Relaxed surfaces of Ru2PtPd (P2/m)

Miller indices refer to the conventional cell with roughly a = 4.7 Å, b = 2.7 Å, c = 9.1 Å, beta = 99.9°. A slab's termination, or an adsorbate's site, needn't be the most stable one. Unless it was free, the lattice is the bulk crystal's, which may come from another functional.

A (001) slab (4 Pd, 4 Pt and 8 Ru atoms), relaxed in r2SCAN:
16
Lattice="2.7172 0 0 0 4.7045 0 0 0 29.9936" pbc="T T F"
Pd 1.359 2.346 7.191
Pt 0 4.701 7.238
Ru 1.359 0.773 9.5
Ru 0 3.136 9.51
Ru 0 1.548 11.51
Ru 1.359 3.925 11.524
Pd 1.359 2.348 13.826
Pt 0 4.697 13.807
Pd 1.359 0.799 16.168
Pt 0 3.154 16.186
Ru 0 1.599 18.483
Ru 1.359 3.927 18.47
Ru 0 0.011 20.484
Ru 1.359 2.374 20.494
Pd 1.359 0.801 22.802
Pt 0 3.151 22.756
